Relaxed structures from a DFT study of Ag in place of Li at the 180° domain wall on (11-20) in R3c LiNbO3

They can include metastable forms and reference structures, such as a clean host or a free molecule. Learned potentials proposed many of the starting structures, and made any amorphous part.

The defect with the wall at one place (AgLi43Nb44O132), relaxed in r2SCAN+rVV10:
220
Lattice="9.2254 2.9541 0 -9.2254 5.9081 0 4.6119 1.4767 28.1051" pbc="T T T"
O -1.569 2.259 0.289
O 3.053 4.9 0.336
O -6.182 5.213 0.29
O -1.559 7.854 0.337
O 3.151 2.049 0.617
O -1.462 5.003 0.616
Nb 4.097 3.543 1.238
Nb -0.514 6.496 1.237
Nb -2.808 3.519 1.301
Li 0.189 3.577 1.323
Li 7.052 3.58 1.288
Nb -7.42 6.472 1.301
Li -4.423 6.531 1.326
Li 2.441 6.533 1.288
O 5.473 4.987 1.954
O 0.861 7.942 1.953
O 0.882 1.939 2.249
O 5.456 2.274 2.201
O 0.844 5.228 2.199
O -3.729 4.893 2.251
O -1.417 3.4 2.812
O -6.029 6.354 2.812
O 3.191 3.756 2.921
O -1.422 6.71 2.92
O 7.788 3.509 3.147
O 3.177 6.462 3.146
Nb -0.52 2.037 3.812
Li 2.497 2.081 3.804
Nb -5.136 4.992 3.815
Li -2.116 5.035 3.805
Nb 1.778 4.996 3.823
Li 4.768 4.983 3.827
Nb -2.833 7.947 3.823
Li 0.155 7.937 3.827
O 0.888 3.489 4.487
O -3.725 6.442 4.49
O 0.882 0.767 4.708
O -3.73 3.723 4.714
O 5.525 3.395 4.822
O 0.909 6.352 4.816
O 3.212 4.882 5.382
O -1.4 7.835 5.383
O -1.413 2.258 5.457
O -6.026 5.209 5.456
O 3.196 2.014 5.694
O -1.417 4.97 5.697
Nb 1.767 0.583 6.367
Nb -2.835 3.529 6.366
Li 0.167 3.535 6.366
Nb 4.086 3.528 6.357
Li 7.089 3.534 6.361
Li -4.445 6.492 6.368
Nb -0.525 6.482 6.361
Li 2.473 6.49 6.359
O 5.511 4.972 7.035
O 0.898 7.925 7.036
O 0.888 1.925 7.339
O 5.51 2.247 7.273
O 0.9 5.19 7.252
O -3.709 4.875 7.355
O -1.41 3.401 7.93
O -6.021 6.354 7.92
O 3.214 3.714 8.011
O -1.411 6.683 8.01
O 7.814 3.496 8.258
O 3.203 6.443 8.255
Nb -0.538 2.062 8.928
Li 2.473 2.066 8.891
Nb 6.395 2.053 8.92
Nb -5.139 5.012 8.902
Li -2.126 5.017 8.909
Nb 1.774 4.998 8.909
Li 4.774 5.007 8.921
Li 0.173 7.968 8.934
O 0.892 3.48 9.586
O -3.709 6.443 9.581
O 10.139 3.766 9.789
O 5.505 6.68 9.836
O 5.516 3.402 9.915
O 0.852 6.306 9.853
O 3.205 4.866 10.481
O -1.415 7.819 10.478
O 7.8 5.199 10.586
O 3.237 8.178 10.561
O 3.205 2.017 10.786
O -1.42 4.948 10.793
Nb 11.05 3.577 11.43
Nb 4.11 3.533 11.471
Li 7.074 3.506 11.474
Li 0.173 3.557 11.483
Li -4.404 6.503 11.488
Nb -0.548 6.463 11.474
Li 2.466 6.495 11.451
Nb 6.388 6.485 11.479
O 0.936 7.885 11.869
O 5.473 4.99 12.152
O 5.486 2.28 12.4
O 0.87 5.241 12.396
O 0.846 1.878 12.482
O -3.748 4.866 12.491
O -1.436 3.441 13.069
O 3.159 3.716 13.104
O -6.066 6.357 13.055
O -1.507 6.678 13.085
O 7.716 3.546 13.367
O 3.151 6.468 13.373
Li 2.494 2.084 14.029
Li -2.124 5.05 14.031
Nb 1.828 4.962 14.047
Nb 8.688 5.018 14.023
Ag 0.708 7.984 14.029
Nb 4.116 7.957 14.041
Nb 6.428 2.068 14.078
Li 4.786 5.057 14.053
O 0.872 3.477 14.66
O -3.784 6.481 14.685
O 5.371 3.409 15.006
O 5.32 6.711 15.049
O 9.914 3.911 15.191
O 0.73 6.113 15.151
O 3.108 4.839 15.606
O 7.631 5.207 15.659
O -1.588 7.787 15.675
O 3.039 8.161 15.672
O 3 2.112 15.976
O -1.687 5.08 15.992
Nb 4.323 3.604 16.636
Li 8.285 3.568 16.62
Li 3.644 6.501 16.631
Nb 6.614 6.536 16.619
Li 1.272 3.583 16.659
Nb 11.263 3.611 16.655
Li -3.314 6.513 16.651
Nb -0.347 6.563 16.702
O 5.25 5.098 17.314
O 0.65 8.046 17.294
O 5.24 2.237 17.615
O 9.916 4.882 17.61
O 5.248 7.811 17.559
O 0.577 5.177 17.683
O 2.923 3.74 18.159
O -1.703 6.663 18.207
O 7.536 6.314 18.285
O 2.927 9.3 18.317
O 7.564 3.613 18.512
O 2.927 6.583 18.513
Li 3.635 2.114 19.178
Nb 6.63 2.145 19.188
Li -0.981 5.039 19.182
Nb 2.02 5.082 19.167
Li 5.954 5.088 19.194
Nb 8.954 5.086 19.215
Li 1.34 8.032 19.203
Nb 4.345 8.028 19.203
O 0.616 3.63 19.889
O -3.994 6.58 19.863
O 5.229 3.396 20.077
O 0.626 6.365 20.097
O 9.822 3.719 20.203
O 5.217 6.676 20.19
O 2.921 4.862 20.815
O 7.517 5.19 20.764
O -1.694 7.824 20.824
O 2.913 8.143 20.762
O 2.923 2.142 21.064
O -1.691 5.099 21.069
Nb 4.333 3.594 21.744
Li 8.262 3.58 21.733
Li -3.266 6.542 21.747
Nb -0.269 6.547 21.744
Li 3.64 6.53 21.727
Nb 6.649 6.547 21.742
Nb 2.036 9.496 21.733
Li 1.349 3.591 21.751
O 5.225 5.102 22.407
O 0.614 8.058 22.418
O 5.23 7.819 22.649
O 5.217 2.244 22.712
O 9.846 4.868 22.654
O 0.604 5.194 22.72
O 2.906 3.727 23.275
O -1.711 6.681 23.279
O 7.542 6.353 23.396
O 2.929 9.305 23.393
O 7.54 3.633 23.612
O 2.929 6.584 23.611
Li 3.657 2.138 24.274
Nb 6.649 2.13 24.281
Li 5.93 5.04 24.301
Li -0.955 5.093 24.275
Nb 2.034 5.084 24.283
Nb 8.949 5.084 24.291
Li 1.316 7.997 24.301
Nb 4.332 8.041 24.29
O 0.64 3.614 24.957
O -3.975 6.569 24.954
O 5.236 3.365 25.18
O 0.626 6.319 25.181
O 9.842 3.721 25.293
O 5.23 6.677 25.291
O 2.974 4.846 25.9
O 7.543 5.181 25.853
O -1.639 7.801 25.901
O 2.931 8.135 25.852
O 12.18 5.087 26.148
O 7.567 8.043 26.147
Li 1.375 3.539 26.815
Li 8.24 3.545 26.778
Nb 11.235 3.604 26.804
Li -3.239 6.493 26.813
Li 3.629 6.499 26.777
Nb 6.622 6.558 26.801
Nb 4.331 3.576 26.867
Nb -0.283 6.531 26.867
O 5.277 5.071 27.485
O 0.665 8.024 27.486
O 5.377 2.22 27.764
O 9.999 4.861 27.812
O 0.763 5.174 27.765
O 5.385 7.816 27.811

The defect with the wall at one place (AgLi43Nb44O132), relaxed in r2SCAN+rVV10:
220
Lattice="9.2254 2.9541 0 -9.2254 5.9081 0 4.6119 1.4767 28.1051" pbc="T T T"
O -1.573 2.262 0.294
O 3.052 4.901 0.334
O -6.186 5.216 0.294
O -1.559 7.856 0.337
O 3.147 2.051 0.616
O -1.466 5.005 0.616
Nb 4.093 3.543 1.24
Nb -0.517 6.495 1.24
Nb -2.816 3.519 1.295
Li 0.182 3.574 1.323
Li 7.052 3.584 1.29
Nb -7.427 6.471 1.296
Li -4.43 6.529 1.325
Li 2.442 6.537 1.288
O 5.468 4.987 1.954
O 0.856 7.941 1.954
O 5.452 2.275 2.2
O 0.839 5.228 2.198
O 0.878 1.94 2.252
O -3.732 4.894 2.254
O -1.421 3.402 2.813
O -6.034 6.356 2.813
O 3.186 3.757 2.92
O -1.428 6.712 2.92
O 7.782 3.509 3.148
O 3.171 6.462 3.148
Nb -0.525 2.04 3.809
Li 2.488 2.081 3.802
Nb -5.141 4.995 3.813
Li -2.124 5.035 3.802
Nb 1.772 4.999 3.823
Li 4.764 4.987 3.825
Nb -2.84 7.95 3.823
Li 0.151 7.942 3.826
O 0.883 3.491 4.488
O -3.73 6.445 4.491
O 0.878 0.768 4.708
O -3.735 3.724 4.713
O 5.515 3.396 4.823
O 0.899 6.353 4.818
O 3.202 4.886 5.386
O -1.41 7.84 5.386
O -1.416 2.26 5.456
O -6.03 5.211 5.455
O 3.19 2.018 5.696
O -1.424 4.975 5.696
Nb 1.764 0.583 6.366
Nb -2.84 3.531 6.364
Li 0.157 3.533 6.363
Nb 4.078 3.533 6.358
Li 7.084 3.541 6.363
Li -4.454 6.491 6.369
Nb -0.535 6.488 6.361
Li 2.468 6.497 6.359
O 5.508 4.971 7.034
O 0.894 7.923 7.035
O 0.886 1.927 7.334
O 5.498 2.248 7.278
O 0.887 5.19 7.255
O -3.712 4.876 7.353
O -1.411 3.403 7.925
O -6.022 6.353 7.917
O 3.212 3.722 8.02
O -1.414 6.688 8.017
O 7.805 3.493 8.262
O 3.195 6.438 8.26
Nb -0.542 2.063 8.924
Li 2.476 2.068 8.889
Nb 6.384 2.056 8.921
Nb -5.142 5.01 8.903
Li -2.128 5.016 8.911
Nb 1.762 5.001 8.905
Li 4.78 5.009 8.915
Li 0.173 7.968 8.928
O 0.892 3.48 9.585
O -3.71 6.441 9.58
O 10.138 3.76 9.776
O 5.504 6.673 9.829
O 5.501 3.396 9.93
O 0.845 6.303 9.867
O 3.188 4.876 10.506
O -1.429 7.823 10.497
O 7.801 5.196 10.573
O 3.238 8.181 10.556
O 3.208 2.027 10.797
O -1.416 4.952 10.799
Nb 11.031 3.596 11.425
Li 0.149 3.542 11.487
Li 7.084 3.534 11.477
Nb 4.093 3.558 11.478
Li -4.433 6.483 11.478
Nb -0.557 6.476 11.478
Li 2.471 6.525 11.46
Nb 6.376 6.497 11.483
O 0.938 7.89 11.882
O 5.485 4.973 12.157
O 5.481 2.254 12.412
O 0.878 5.233 12.42
O 0.862 1.893 12.46
O -3.735 4.869 12.471
O -1.416 3.413 13.043
O -6.044 6.341 13.041
O 3.179 3.698 13.147
O -1.483 6.649 13.114
O 7.739 3.522 13.376
O 3.18 6.455 13.385
Nb 1.816 4.947 14.037
Nb -2.831 7.953 14.046
Li 2.469 2.013 14.09
Li -2.163 4.985 14.064
Li 4.829 5.031 14.1
Nb 8.661 5.013 14.051
Ag 0.671 7.958 14.05
Nb 4.075 7.967 14.061
O 0.836 3.519 14.692
O -3.761 6.458 14.71
O 5.481 6.723 14.977
O 5.507 3.383 15.074
O 10.132 3.973 15.065
O 0.958 6.154 15.267
O 3.241 4.861 15.601
O 7.735 5.236 15.68
O -1.488 7.807 15.678
O 3.122 8.19 15.681
O 3.205 2.018 15.968
O -1.457 4.983 15.965
Nb 4.129 3.52 16.612
Li 0.144 3.586 16.594
Li 7.099 3.573 16.581
Nb -0.525 6.486 16.635
Li 2.538 6.499 16.553
Li -4.436 6.554 16.594
Nb 11.04 3.573 16.727
Nb 6.4 6.511 16.661
O 5.463 5.001 17.281
O 0.823 7.976 17.277
O 5.371 2.258 17.618
O 9.982 4.928 17.611
O 5.337 7.854 17.566
O 0.685 5.181 17.702
O 3.074 3.709 18.241
O 7.671 6.326 18.215
O 3.07 9.312 18.227
O -1.544 6.64 18.275
O 7.594 3.591 18.535
O 2.959 6.555 18.522
Nb 2.012 5.058 19.145
Li 3.692 2.078 19.213
Li -0.92 5.013 19.204
Li 5.942 5.026 19.23
Nb 8.924 5.096 19.233
Nb -2.588 8.021 19.164
Li 1.308 7.973 19.245
Nb 4.324 8.022 19.227
O 0.647 3.606 19.908
O -3.962 6.555 19.869
O 5.278 3.365 20.113
O 0.679 6.333 20.139
O 9.846 3.703 20.183
O 5.242 6.656 20.167
O 7.531 5.195 20.744
O 2.928 8.15 20.729
O 2.938 4.835 20.837
O -1.675 7.796 20.842
O 2.949 2.126 21.064
O -1.667 5.084 21.068
Nb 4.336 3.612 21.742
Li 8.244 3.564 21.724
Nb 11.251 3.606 21.728
Li 3.618 6.513 21.724
Nb 6.646 6.563 21.746
Li 1.364 3.617 21.76
Li -3.255 6.568 21.751
Nb -0.27 6.56 21.751
O 5.242 5.105 22.414
O 0.629 8.058 22.424
O 9.858 4.867 22.645
O 5.239 7.817 22.637
O 5.213 2.246 22.734
O 0.599 5.193 22.744
O 2.909 3.716 23.29
O -1.709 6.671 23.294
O 7.551 6.346 23.387
O 2.935 9.293 23.377
O 7.549 3.628 23.609
O 2.936 6.577 23.609
Li 3.666 2.131 24.267
Nb 6.644 2.129 24.272
Li 5.937 5.04 24.305
Li -0.944 5.089 24.274
Nb 2.033 5.08 24.277
Nb 8.952 5.08 24.293
Li 1.328 7.997 24.303
Nb 4.332 8.039 24.288
O 0.639 3.607 24.961
O -3.978 6.564 24.954
O 5.243 3.368 25.189
O 0.633 6.322 25.19
O 9.846 3.718 25.288
O 5.233 6.676 25.285
O 7.545 5.184 25.846
O 2.933 8.139 25.844
O 2.968 4.846 25.907
O -1.646 7.8 25.904
O 12.182 5.086 26.146
O 7.569 8.042 26.147
Li 1.37 3.544 26.816
Li 8.232 3.547 26.778
Nb 11.236 3.607 26.807
Li -3.243 6.499 26.811
Li 3.621 6.502 26.776
Nb 6.621 6.561 26.802
Nb 4.325 3.585 26.863
Nb -0.288 6.541 26.861
O 5.276 5.074 27.485
O 0.664 8.028 27.487
O 5.368 2.222 27.767
O 9.997 4.86 27.809
O 0.754 5.177 27.768
O 5.383 7.816 27.808
